Relaxed structures from a DFT study of CH2CCH2 adsorbed on Al/Rh-terminated RhAl(110)

They can include metastable forms and reference structures, such as a clean host or a free molecule. Learned potentials proposed many of the starting structures, and made any amorphous part.

A slab (Al32C3H4Rh32), relaxed in rev-vdW-DF2 with the first 32 atoms held:
71
Lattice="10.3569 0 0 -3.4523 9.7646 0 0 0 22.5" pbc="T T F"
Rh 0.863 1.221 6
Al 3.452 1.221 6
Rh 6.042 1.221 6
Al 8.631 1.221 6
Al 0 3.662 6
Rh 2.589 3.662 6
Al 5.178 3.662 6
Rh 7.768 3.662 6
Rh -0.863 6.103 6
Al 1.726 6.103 6
Rh 4.315 6.103 6
Al 6.905 6.103 6
Al -1.726 8.544 6
Rh 0.863 8.544 6
Al 3.452 8.544 6
Rh 6.042 8.544 6
Al 0 0 8.114
Rh 2.589 0 8.114
Al 5.178 0 8.114
Rh 7.768 0 8.114
Rh -0.863 2.441 8.114
Al 1.726 2.441 8.114
Rh 4.315 2.441 8.114
Al 6.905 2.441 8.114
Al -1.726 4.882 8.114
Rh 0.863 4.882 8.114
Al 3.452 4.882 8.114
Rh 6.042 4.882 8.114
Rh -2.589 7.324 8.114
Al 0 7.324 8.114
Rh 2.589 7.324 8.114
Al 5.179 7.324 8.114
Rh 0.851 1.226 10.181
Al 3.457 1.218 10.238
Rh 6.05 1.215 10.178
Rh 2.58 3.671 10.182
Al 5.18 3.66 10.226
Rh 7.796 3.666 10.222
Rh -0.857 6.075 10.222
Rh 4.307 6.11 10.181
Al 6.902 6.104 10.246
Al -1.724 8.543 10.226
Rh 0.871 8.538 10.178
Al 3.453 8.543 10.249
Rh 6.032 8.55 10.181
Al 8.631 1.216 10.256
Al -0.001 3.662 10.297
Al 1.731 6.104 10.257
Rh 4.338 2.435 12.237
Rh 5.998 4.873 12.23
Rh -2.594 7.367 12.23
Rh -0.85 9.746 12.237
Rh -0.786 2.367 12.344
Rh 0.959 4.835 12.346
Rh 2.591 7.327 12.259
Rh 4.312 9.762 12.259
Al 5.18 -0.001 12.426
Al 1.795 2.392 12.382
Al 6.914 2.446 12.374
Al -0.002 7.313 12.374
Al 5.183 7.32 12.415
Al 3.459 4.869 12.456
Al -3.437 9.763 12.456
Al 8.48 4.988 12.613
C -0.779 4.213 14.089
C 9.339 2.849 14.468
C 0.426 4.896 14.47
H 8.314 2.591 14.757
H 0.327 5.949 14.756
H -0.274 2.35 15.106
H 1.144 4.362 15.11

A slab (Al32C3H4Rh32), relaxed in rev-vdW-DF2 with the first 32 atoms held:
71
Lattice="10.3569 0 0 -3.4523 9.7646 0 0 0 22.5" pbc="T T F"
Rh 0.863 1.221 6
Al 3.452 1.221 6
Rh 6.042 1.221 6
Al 8.631 1.221 6
Al 0 3.662 6
Rh 2.589 3.662 6
Al 5.178 3.662 6
Rh 7.768 3.662 6
Rh -0.863 6.103 6
Al 1.726 6.103 6
Rh 4.315 6.103 6
Al 6.905 6.103 6
Al -1.726 8.544 6
Rh 0.863 8.544 6
Al 3.452 8.544 6
Rh 6.042 8.544 6
Al 0 0 8.114
Rh 2.589 0 8.114
Al 5.178 0 8.114
Rh 7.768 0 8.114
Rh -0.863 2.441 8.114
Al 1.726 2.441 8.114
Rh 4.315 2.441 8.114
Al 6.905 2.441 8.114
Al -1.726 4.882 8.114
Rh 0.863 4.882 8.114
Al 3.452 4.882 8.114
Rh 6.042 4.882 8.114
Rh -2.589 7.324 8.114
Al 0 7.324 8.114
Rh 2.589 7.324 8.114
Al 5.179 7.324 8.114
Rh 0.857 1.227 10.187
Al 3.449 1.22 10.237
Rh 6.05 1.211 10.186
Rh 2.572 3.684 10.211
Al 5.179 3.652 10.244
Rh 7.771 3.656 10.187
Rh -0.854 6.094 10.18
Rh 4.304 6.102 10.214
Al 6.908 6.106 10.233
Al -1.727 8.55 10.239
Rh 0.89 8.543 10.193
Rh 6.034 8.554 10.177
Al 8.629 1.219 10.253
Al -0.011 3.652 10.254
Al 1.729 6.112 10.269
Al 3.452 8.544 10.256
Rh 2.578 0.014 12.247
Rh 4.327 2.396 12.236
Rh 6.087 4.88 12.238
Rh 7.753 7.332 12.237
Rh 9.491 2.443 12.265
Rh 0.857 4.924 12.33
Rh 4.304 9.753 12.264
Al 0.002 0.003 12.438
Al 6.905 2.43 12.411
Al 1.727 2.453 12.427
Al -1.704 4.901 12.441
Rh 2.511 7.269 12.378
Al 5.172 7.345 12.351
Al -0.064 7.372 12.373
Al 3.536 4.792 12.474
Al 1.714 9.724 12.485
C 2.519 6.026 14.088
C 1.221 5.459 14.426
C 3.658 5.402 14.633
H 4.647 5.865 14.579
H 0.462 6.183 14.748
H 1.232 4.58 15.089
H 3.544 4.646 15.421

A slab (Al32C3H4Rh32), relaxed in rev-vdW-DF2 with the first 32 atoms held:
71
Lattice="10.3569 0 0 -3.4523 9.7646 0 0 0 22.5" pbc="T T F"
Rh 0.863 1.221 6
Al 3.452 1.221 6
Rh 6.042 1.221 6
Al 8.631 1.221 6
Al 0 3.662 6
Rh 2.589 3.662 6
Al 5.178 3.662 6
Rh 7.768 3.662 6
Rh -0.863 6.103 6
Al 1.726 6.103 6
Rh 4.315 6.103 6
Al 6.905 6.103 6
Al -1.726 8.544 6
Rh 0.863 8.544 6
Al 3.452 8.544 6
Rh 6.042 8.544 6
Al 0 0 8.114
Rh 2.589 0 8.114
Al 5.178 0 8.114
Rh 7.768 0 8.114
Rh -0.863 2.441 8.114
Al 1.726 2.441 8.114
Rh 4.315 2.441 8.114
Al 6.905 2.441 8.114
Al -1.726 4.882 8.114
Rh 0.863 4.882 8.114
Al 3.452 4.882 8.114
Rh 6.042 4.882 8.114
Rh -2.589 7.324 8.114
Al 0 7.324 8.114
Rh 2.589 7.324 8.114
Al 5.179 7.324 8.114
Rh 0.863 1.218 10.174
Al 3.452 1.216 10.234
Rh 6.059 1.219 10.219
Al 0.011 3.674 10.231
Rh 2.607 3.654 10.198
Rh 7.762 3.661 10.202
Rh -0.863 6.102 10.181
Al 1.724 6.097 10.237
Rh 4.312 6.104 10.184
Al 6.903 6.11 10.233
Al -1.738 8.535 10.238
Rh 0.861 8.546 10.188
Rh 6.009 8.56 10.2
Al 8.624 1.227 10.26
Al 5.177 3.647 10.278
Al 3.447 8.542 10.261
Rh -0.8 2.459 12.216
Rh 0.868 4.89 12.249
Rh 6.041 4.926 12.243
Rh 2.56 7.303 12.241
Rh 7.756 7.316 12.242
Rh -0.905 9.752 12.228
Rh 4.21 2.406 12.285
Rh 4.358 9.745 12.342
Al 1.709 2.458 12.446
Al -1.699 4.911 12.443
Al 3.449 4.874 12.437
Al -0.026 7.31 12.444
Al 5.169 7.336 12.444
Al -3.436 9.745 12.412
Al 1.701 9.74 12.359
Al 6.981 2.585 12.485
C 6.693 1.27 13.966
C 5.21 1.17 14.111
H 4.77 2.144 14.419
C 7.6 0.392 14.573
H 4.81 0.403 14.801
H 8.61 0.735 14.808
H 3.78 9.327 15.19

A slab (Al32C3H4Rh32), relaxed in rev-vdW-DF2 with the first 32 atoms held:
71
Lattice="10.3569 0 0 -3.4523 9.7646 0 0 0 22.5" pbc="T T F"
Rh 0.863 1.221 6
Al 3.452 1.221 6
Rh 6.042 1.221 6
Al 8.631 1.221 6
Al 0 3.662 6
Rh 2.589 3.662 6
Al 5.178 3.662 6
Rh 7.768 3.662 6
Rh -0.863 6.103 6
Al 1.726 6.103 6
Rh 4.315 6.103 6
Al 6.905 6.103 6
Al -1.726 8.544 6
Rh 0.863 8.544 6
Al 3.452 8.544 6
Rh 6.042 8.544 6
Al 0 0 8.114
Rh 2.589 0 8.114
Al 5.178 0 8.114
Rh 7.768 0 8.114
Rh -0.863 2.441 8.114
Al 1.726 2.441 8.114
Rh 4.315 2.441 8.114
Al 6.905 2.441 8.114
Al -1.726 4.882 8.114
Rh 0.863 4.882 8.114
Al 3.452 4.882 8.114
Rh 6.042 4.882 8.114
Rh -2.589 7.324 8.114
Al 0 7.324 8.114
Rh 2.589 7.324 8.114
Al 5.179 7.324 8.114
Rh 0.863 1.221 10.165
Rh 6.03 1.212 10.21
Al 8.63 1.224 10.231
Al -0.003 3.662 10.232
Rh 2.589 3.661 10.181
Al 5.18 3.659 10.241
Rh 7.763 3.666 10.174
Rh -0.859 6.117 10.208
Al 1.727 6.109 10.234
Rh 4.333 6.09 10.171
Al 6.907 6.102 10.24
Al 3.448 8.541 10.233
Rh 6.042 8.544 10.179
Al 3.447 1.216 10.261
Al -1.725 8.549 10.26
Rh 0.847 8.556 10.263
Rh 7.781 0 12.232
Rh 4.302 2.474 12.237
Rh 9.479 2.452 12.236
Rh 0.867 4.872 12.233
Rh 2.629 7.295 12.213
Rh 7.733 7.321 12.235
Rh 2.455 0.09 12.314
Rh 6.048 4.878 12.252
Al 10.32 0.025 12.435
Al 6.914 2.446 12.401
Al 1.688 2.467 12.434
Al 3.459 4.884 12.423
Al 8.631 4.873 12.403
Al 5.18 7.317 12.423
Al 0.045 7.293 12.565
Al 1.778 9.735 12.559
C -0.153 9.266 14.112
C 4.466 0.201 14.545
H 4.39 1.298 14.572
H -1.45 7.617 14.592
C -0.4 7.938 14.567
H 0.203 7.532 15.394
H 1.609 9.552 15.374

A slab (Al32C3H4Rh32), relaxed in rev-vdW-DF2 with the first 32 atoms held:
71
Lattice="10.3569 0 0 -3.4523 9.7646 0 0 0 22.5" pbc="T T F"
Rh 0.863 1.221 6
Al 3.452 1.221 6
Rh 6.042 1.221 6
Al 8.631 1.221 6
Al 0 3.662 6
Rh 2.589 3.662 6
Al 5.178 3.662 6
Rh 7.768 3.662 6
Rh -0.863 6.103 6
Al 1.726 6.103 6
Rh 4.315 6.103 6
Al 6.905 6.103 6
Al -1.726 8.544 6
Rh 0.863 8.544 6
Al 3.452 8.544 6
Rh 6.042 8.544 6
Al 0 0 8.114
Rh 2.589 0 8.114
Al 5.178 0 8.114
Rh 7.768 0 8.114
Rh -0.863 2.441 8.114
Al 1.726 2.441 8.114
Rh 4.315 2.441 8.114
Al 6.905 2.441 8.114
Al -1.726 4.882 8.114
Rh 0.863 4.882 8.114
Al 3.452 4.882 8.114
Rh 6.042 4.882 8.114
Rh -2.589 7.324 8.114
Al 0 7.324 8.114
Rh 2.589 7.324 8.114
Al 5.179 7.324 8.114
Rh 0.863 1.221 10.183
Rh 6.006 1.246 10.221
Al 8.632 1.221 10.24
Rh 2.628 3.635 10.217
Al 0 3.667 10.241
Rh 7.767 3.663 10.185
Rh -0.867 6.106 10.182
Al 1.721 6.102 10.241
Rh 4.315 6.103 10.182
Al 6.909 6.111 10.244
Al -1.732 8.538 10.244
Rh 0.861 8.544 10.185
Al 3.452 8.543 10.24
Rh 6.044 8.543 10.18
Al 3.447 1.211 10.264
Al 5.186 3.67 10.263
Rh 7.763 0.004 12.229
Rh -0.864 2.446 12.249
Rh 0.865 4.881 12.236
Rh 6.052 4.909 12.246
Rh 2.585 7.323 12.249
Rh -0.884 9.748 12.248
Rh 7.765 7.326 12.259
Al 1.696 2.446 12.389
Rh 4.338 2.43 12.433
Al 6.941 2.46 12.412
Al 3.437 4.91 12.388
Al 5.179 7.34 12.447
Al 1.72 9.725 12.411
Al 6.889 9.759 12.447
Al -1.713 4.896 12.458
Al -0.008 7.308 12.458
C 4.978 1.991 14.376
C 3.836 2.807 14.528
H 6.699 0.767 14.747
H 2.906 2.345 14.88
H 3.973 3.839 14.869
C 5.871 1.362 15.145
H 5.791 1.431 16.235
